Relaxed structures from a DFT study of a Si dangling bond (backed by three Si, a model of the Pb1 centre) near the interface of SiO2 on Si(001)

They can include metastable forms and reference structures, such as a clean host or a free molecule. Learned potentials proposed many of the starting structures, and made any amorphous part.

A periodic cell (H11O172Si332, charge -1), relaxed in HSE06:
515
Lattice="12.1738 12.1738 0 -12.1738 12.1738 0 -0.3008 0.1299 29.8115" pbc="T T T"
O 0.966 8.331 0.043
O 0.969 20.508 0.038
O 5.989 6.09 0.137
Si -2.801 11.265 0.138
O 5.983 18.256 0.137
Si 9.217 11.219 0.175
O -8.351 13.55 0.26
O 3.825 13.559 0.261
Si 2.466 8.955 0.425
Si 6.926 10.525 0.395
Si 2.462 21.128 0.427
O -1.733 10.128 0.528
O -1.851 22.25 0.522
Si 4.5 5.574 0.65
Si -9.904 13.098 0.574
Si 2.281 13.096 0.575
Si -4.704 6.619 0.704
Si -0.447 7.688 0.664
Si -5.041 10.571 0.662
Si 5.325 14.043 0.743
Si -6.873 14.093 0.727
Si 4.497 17.722 0.658
Si -4.714 18.856 0.717
Si -0.456 19.872 0.658
Si -0.269 3.908 0.772
Si -0.262 16.094 0.776
Si -2.612 3.27 0.927
Si -2.613 15.49 0.934
O -2.316 12.522 1.009
O 9.824 12.464 1.031
Si -9.854 10.982 1.71
Si 2.347 10.981 1.711
Si 3.534 7.354 1.844
Si 3.524 19.513 1.839
Si 7.191 8.708 1.897
Si 6.168 12.167 1.897
Si -1.311 21.613 1.94
Si 1.117 2.433 1.978
Si -0.07 5.875 2.01
Si -4.961 8.592 1.961
Si -1.253 9.444 1.958
Si -6.053 12.253 1.954
Si 1.125 14.611 1.976
Si -0.072 18.062 2.011
Si -3.753 4.962 2.061
Si -7.344 15.922 2.079
Si 4.838 15.894 2.076
Si -3.755 17.182 2.058
Si 9.636 13.542 2.236
Si -2.513 13.588 2.237
Si 4.215 11.567 3.147
Si 5.362 8.032 3.232
Si 0.536 10.418 3.188
Si -7.998 11.561 3.166
Si 0.495 22.589 3.171
Si 2.927 3.147 3.327
Si 1.777 6.646 3.271
Si -6.846 8.012 3.257
Si 9.007 9.082 3.348
Si 2.934 15.318 3.33
Si 1.77 18.822 3.278
Si -1.923 5.557 3.407
Si -3.126 9.097 3.356
Si -5.522 16.472 3.422
Si 6.645 16.459 3.43
Si -1.921 17.741 3.416
Si -0.605 1.772 3.454
Si -4.362 12.867 3.457
Si 7.774 12.857 3.451
Si -0.586 13.956 3.464
Si 5.999 6.198 4.641
Si 1.136 8.549 4.56
Si -7.42 9.806 4.644
Si 4.758 9.806 4.633
Si -8.624 13.4 4.573
Si 3.561 13.391 4.563
Si 1.122 20.73 4.553
Si -1.296 3.673 4.7
Si 2.371 4.922 4.733
Si -6.178 6.181 4.653
Si -3.727 10.965 4.688
Si 8.438 10.962 4.676
Si -0.041 12.111 4.738
Si -1.292 15.856 4.702
Si 2.371 17.094 4.733
Si -0.052 24.282 4.734
Si -2.516 7.345 4.779
Si -4.966 14.667 4.798
Si 7.213 14.657 4.804
Si -2.518 19.53 4.783
Si 0.523 4.306 6.048
Si 4.212 5.538 6.04
Si -0.644 7.974 6.03
Si 2.942 9.16 5.981
Si -5.578 10.371 6.023
Si 6.596 10.37 6.02
Si -10.395 12.786 6.021
Si 1.793 12.788 6.021
Si -6.839 14.015 6.027
Si 5.336 14.014 6.028
Si 4.205 17.707 6.049
Si -0.646 20.146 6.035
Si 2.928 21.334 5.981
Si -3.107 3.079 6.09
Si -4.372 6.739 6.071
Si -1.906 11.559 6.059
Si 10.254 11.555 6.053
Si -3.104 15.252 6.086
Si 0.526 16.482 6.055
Si -4.37 18.911 6.069
Si 1.143 2.457 7.37
Si -3.74 4.908 7.421
Si -0.071 6.135 7.394
Si 3.571 7.356 7.383
Si -4.968 8.562 7.417
Si 7.204 8.562 7.414
Si -1.291 9.757 7.426
Si -9.816 10.971 7.384
Si 2.361 10.969 7.383
Si -6.187 12.201 7.383
Si 5.985 12.198 7.381
Si -2.502 13.407 7.402
Si 9.67 13.404 7.4
Si 1.148 14.63 7.37
Si -7.395 15.857 7.383
Si 4.778 15.852 7.386
Si -3.744 17.08 7.418
Si -0.067 18.311 7.398
Si 3.567 19.531 7.383
Si -1.294 21.934 7.424
Si -0.68 1.86 8.743
Si 2.958 3.082 8.737
Si 1.756 6.727 8.747
Si -8.002 11.578 8.748
Si 4.173 11.578 8.749
Si -4.35 12.815 8.735
Si 7.822 12.814 8.733
Si -0.676 14.035 8.743
Si 2.958 15.255 8.742
Si -1.901 17.698 8.75
Si -1.9 5.527 8.753
Si -6.786 7.941 8.77
Si 5.39 7.939 8.771
Si -3.129 9.147 8.775
Si 0.534 10.398 8.759
Si -5.572 16.447 8.759
Si 6.602 16.448 8.759
Si 1.756 18.9 8.753
Si -3.131 21.319 8.773
Si 0.53 22.572 8.76
Si -1.276 3.694 10.104
Si 2.372 4.9 10.108
Si -2.536 7.307 10.136
Si 1.123 8.55 10.088
Si -7.39 9.77 10.114
Si 4.784 9.768 10.114
Si -3.739 11 10.098
Si 8.435 11 10.096
Si -12.249 12.232 10.115
Si -0.075 12.231 10.114
Si -8.613 13.424 10.089
Si 3.561 13.422 10.091
Si -4.942 14.634 10.112
Si 7.233 14.634 10.111
Si -1.276 15.869 10.104
Si 2.373 17.073 10.112
Si -6.187 18.267 10.131
Si 5.987 18.268 10.13
Si -2.537 19.48 10.133
Si 1.122 20.725 10.089
Si 2.947 9.139 11.436
Si -6.783 14.022 11.442
Si 5.391 14.022 11.442
Si 2.946 21.314 11.437
Si -3.112 3.104 11.461
Si 0.567 4.277 11.467
Si 4.168 5.495 11.514
Si -4.359 6.677 11.504
Si -0.695 7.93 11.453
Si -5.565 10.4 11.456
Si 6.61 10.399 11.455
Si -1.916 11.63 11.451
Si 10.257 11.63 11.45
Si -10.429 12.839 11.477
Si 1.744 12.838 11.478
Si -3.111 15.278 11.461
Si 0.567 16.451 11.469
Si 4.17 17.669 11.516
Si -4.359 18.85 11.503
Si -0.696 20.102 11.452
Si -0.036 6.103 12.8
Si 3.529 7.347 12.844
Si 7.186 8.55 12.775
Si -4.988 8.55 12.776
Si -1.342 9.771 12.759
Si -9.844 10.964 12.759
Si 2.329 10.962 12.759
Si -6.178 12.226 12.821
Si 5.996 12.226 12.82
Si -2.496 13.474 12.815
Si 9.678 13.474 12.815
Si -7.371 15.813 12.844
Si 4.805 15.812 12.844
Si -0.036 18.277 12.8
Si 3.53 19.522 12.844
Si -1.342 21.944 12.758
Si 1.184 2.485 12.887
Si -3.73 4.862 12.912
Si 1.184 14.659 12.888
Si -3.73 17.036 12.912
Si 5.372 7.98 14.15
Si -3.186 9.202 14.104
Si 8.988 9.201 14.104
Si 0.499 10.325 14.081
Si -8.036 11.556 14.117
Si 4.139 11.556 14.116
Si 0.499 22.498 14.079
Si -0.68 1.903 14.204
Si -1.819 5.51 14.175
Si 1.734 6.696 14.238
Si -6.802 7.981 14.151
Si -4.347 12.926 14.154
Si 7.827 12.925 14.153
Si -0.68 14.076 14.205
Si -1.819 17.684 14.176
Si 1.735 18.87 14.237
Si -9.126 15.187 14.282
Si 3.049 15.187 14.281
Si -5.599 16.397 14.272
Si 6.575 16.397 14.273
Si -2.457 7.405 15.414
Si -3.804 11.068 15.423
Si 8.37 11.067 15.423
Si -0.1 12.152 15.41
Si -2.457 19.579 15.415
Si -0.101 24.325 15.408
Si -6.199 6.166 15.476
Si 1.052 8.543 15.546
Si -7.402 9.786 15.528
Si 4.772 9.786 15.527
Si -6.199 18.34 15.475
Si 1.053 20.718 15.545
Si -1.252 3.713 15.629
Si 2.5 4.895 15.594
Si -8.586 13.272 15.616
Si 3.589 13.272 15.616
Si -1.253 15.886 15.629
Si 2.501 17.069 15.593
Si -5.031 14.566 15.743
Si 7.144 14.565 15.742
Si -4.232 6.598 16.633
Si -4.232 18.772 16.633
Si -1.892 11.43 16.71
Si 10.281 11.43 16.709
Si -9.339 9.352 16.803
Si 2.836 9.351 16.803
Si -5.736 10.928 16.755
Si 6.437 10.927 16.754
Si -10.399 12.271 16.795
Si 1.777 12.271 16.795
Si -3.291 3.56 16.876
Si 0.683 4.316 16.922
Si -0.924 8.455 16.867
Si -3.291 15.735 16.877
Si 0.683 16.49 16.92
Si -0.923 20.629 16.867
Si 4.307 5.574 17
Si -6.644 13.214 16.991
Si 5.531 13.214 16.989
Si 4.306 17.749 17.002
O -3.883 5.072 17.108
O -3.883 17.246 17.108
O -1.436 9.95 17.235
O -1.435 22.124 17.235
O -9.849 10.817 17.304
O 2.325 10.816 17.305
O 0.4 5.763 17.61
O 0.398 17.937 17.606
H -7.38 16.521 17.697
H 4.794 16.523 17.7
O -4.326 7.634 17.89
H -2.135 12.309 17.884
H 10.038 12.309 17.882
O -4.327 19.808 17.889
O 3.085 8.419 18.141
O 6.875 10.158 18.149
O 3.085 20.595 18.141
O 1.054 3.332 18.171
O -5.296 10.159 18.15
O -10.906 12.928 18.194
O 1.273 12.929 18.195
O 1.057 15.507 18.169
O -2.963 3.112 18.417
O -0.837 7.831 18.372
O -2.962 15.289 18.419
O -0.832 20.007 18.373
Si 4.154 7.297 18.641
Si 4.154 19.474 18.642
Si -0.475 6.339 18.836
Si -5.142 8.682 18.797
Si 7.031 8.682 18.797
Si -0.472 18.514 18.834
Si 1.585 2.082 19.038
O -1.811 5.462 18.984
O -6.627 8.071 18.951
O 5.547 8.068 18.952
Si 1.59 14.258 19.037
O -1.811 17.64 18.983
Si -7.572 13.499 19.205
Si 4.605 13.5 19.204
O -8.979 14.349 19.237
O 3.2 14.353 19.236
Si -2.513 4.145 19.59
Si -2.512 16.323 19.591
O -7.864 12.01 19.817
O 4.31 12.011 19.814
O 3.727 6.711 20.118
O 3.728 18.894 20.122
O 0.393 6.334 20.175
O -4.335 8.834 20.184
O 7.84 8.836 20.182
O -6.545 14.276 20.187
O 5.636 14.274 20.186
O 0.399 18.503 20.171
O 0.778 1.972 20.437
O -3.77 4.638 20.447
O 0.782 14.151 20.436
O -3.767 16.814 20.45
O -1.421 3.397 20.474
O -1.417 15.577 20.474
H -10.051 11.004 20.621
H 2.123 11.007 20.619
O -6.092 17.905 20.804
O 6.083 17.91 20.802
H 2.405 7.946 21.067
O -3.451 11.144 21.14
O 8.718 11.146 21.146
Si -8.718 11.389 21.075
Si 3.456 11.393 21.073
O -1.584 13.045 21.14
O -4.174 13.632 21.099
O 8.004 13.636 21.113
H 2.407 20.12 21.065
Si -0.641 2.192 21.18
O 10.589 13.041 21.155
Si -0.639 14.369 21.174
Si 4.706 6.355 21.382
Si 4.709 18.533 21.384
Si -4.906 4.921 21.532
Si -4.054 9.696 21.523
Si 8.119 9.695 21.524
Si -5.627 14.19 21.514
Si 6.548 14.192 21.518
Si -4.905 17.093 21.535
Si 0.532 19.132 21.648
Si 0.53 6.957 21.654
O 1.706 8.057 21.716
O -7.967 10.103 21.703
O 4.206 10.108 21.703
Si -3.058 12.61 21.666
Si 9.114 12.608 21.682
O 1.704 20.235 21.71
O -0.855 19.835 22.048
O -0.852 7.667 22.06
O -5.458 15.684 22.104
O 6.71 15.688 22.103
O -7.127 7.7 22.205
O 5.04 7.7 22.195
O -8.825 12.526 22.223
O 3.347 12.535 22.217
O 4.006 5.231 22.3
O -5.455 9.808 22.302
O 6.717 9.802 22.302
O 4.008 17.409 22.301
O -2.988 9.018 22.504
O -2.986 21.19 22.502
O 0.788 5.7 22.634
Si -6.938 9.255 22.598
Si 5.232 9.252 22.596
O -6.317 13.251 22.646
O 5.855 13.253 22.647
O 0.794 17.878 22.632
O -0.398 2.663 22.705
O -0.401 14.832 22.703
O -4.405 5.814 22.784
O -4.406 17.985 22.789
O -2.209 4.568 23.21
Si -1.794 8.236 23.225
Si -7.839 13.314 23.224
Si 4.332 13.316 23.224
O -8.277 14.86 23.174
O 3.902 14.865 23.179
O -2.21 16.74 23.209
Si -1.789 20.408 23.219
O -3.126 12.702 23.28
O 9.043 12.693 23.296
Si 3.877 4.236 23.57
Si 3.881 16.416 23.572
Si -1.17 3.509 23.848
Si -1.167 15.686 23.845
Si -3.222 5.639 23.874
Si -3.221 17.814 23.877
O -2.445 7.032 24.095
O -2.438 19.204 24.089
Si 1.08 5.317 24.165
O -0.914 9.152 24.232
O -7.172 9.425 24.197
O 4.993 9.415 24.193
Si 1.084 17.495 24.164
O -0.896 21.318 24.22
O 2.457 4.511 24.268
O 2.462 16.69 24.27
O -0.863 12.419 24.486
O 11.321 12.427 24.475
Si -2.313 13.11 24.607
Si 9.863 13.102 24.621
O -2.066 2.52 24.748
O -0.084 4.328 24.717
O -7.926 12.638 24.698
O 4.238 12.637 24.695
O -2.06 14.696 24.75
O -0.08 16.505 24.712
O -7.131 16.695 24.659
O 5.046 16.711 24.66
O 1.148 6.669 25.025
O -10.465 12.001 24.98
O 1.7 11.996 24.985
O 1.155 18.845 25.026
O 4.81 7.049 25.146
O 4.794 19.239 25.156
O -3.772 5.111 25.287
O -3.764 17.286 25.292
Si -6.74 8.514 25.471
Si 5.438 8.504 25.465
O -5.117 8.506 25.635
O 7.06 8.498 25.616
Si -11.941 12.156 25.625
Si 0.228 12.154 25.633
Si -0.998 9.37 25.844
Si -9.081 12.284 25.78
Si 3.09 12.277 25.781
Si -0.995 21.545 25.832
Si 4.949 5.611 25.855
O -3.098 12.628 25.909
O 9.114 12.614 25.937
Si 4.945 17.796 25.858
O -2.586 9.41 26.124
O -2.582 21.587 26.092
O -0.248 10.742 26.305
O -0.237 22.915 26.291
Si 1.133 7.375 26.475
O 2.265 8.525 26.503
Si 1.129 19.548 26.478
O 2.266 20.697 26.516
O 0.332 1.304 26.596
O -0.3 8.127 26.628
Si -4.101 9.271 26.647
Si 8.077 9.272 26.626
O 0.325 13.476 26.603
O -0.299 20.304 26.624
O -5.89 5.756 26.735
O -8.865 11.01 26.743
O 3.311 11.003 26.737
O -5.891 17.898 26.74
Si -4.423 5.086 26.761
O 3.684 5.221 26.758
O -4.703 10.765 26.827
O 7.475 10.763 26.783
O -9.253 13.571 26.752
O 2.914 13.566 26.752
Si -4.417 17.245 26.765
O 3.686 17.397 26.765
O -7.361 8.991 26.89
O 4.81 8.972 26.881
Si -3.876 12.102 27.203
Si 8.289 12.094 27.215
O -4.712 15.724 27.205
O 7.447 15.755 27.225
Si -8.856 9.486 27.273
Si 3.324 9.48 27.27
Si -10.604 14.1 27.484
Si 1.569 14.096 27.488
O 1.761 3.547 27.638
O 1.403 6.202 27.578
O 1.758 15.718 27.636
O 1.402 18.374 27.578
O 7.284 13.242 27.721
Si 2.494 5.004 27.817
O -3.449 5.905 27.767
O -4.872 13.219 27.785
Si 2.491 17.174 27.819
O -3.456 18.044 27.793
O -3.986 20.634 28.011
O -4.013 8.487 28.053
O -2.839 11.719 28.379
O 9.278 11.719 28.423
Si -4.878 14.698 28.433
Si 7.29 14.69 28.425
Si -3.439 7.166 28.815
O 2.988 9.377 28.847
Si -3.439 19.334 28.816
O -9.165 9.392 28.859
O -10.882 13.39 28.911
O 1.289 13.388 28.916
H -0.169 4.274 29.174
H -6.129 10.486 29.232
H -0.167 16.454 29.176
O 3.183 5.179 29.272
O -6.274 14.764 29.264
O 5.91 14.755 29.28
O 3.176 17.348 29.276
O -1.903 19.589 29.343
O -1.915 7.44 29.354
O -3.617 15.01 29.382
O 8.568 14.991 29.363
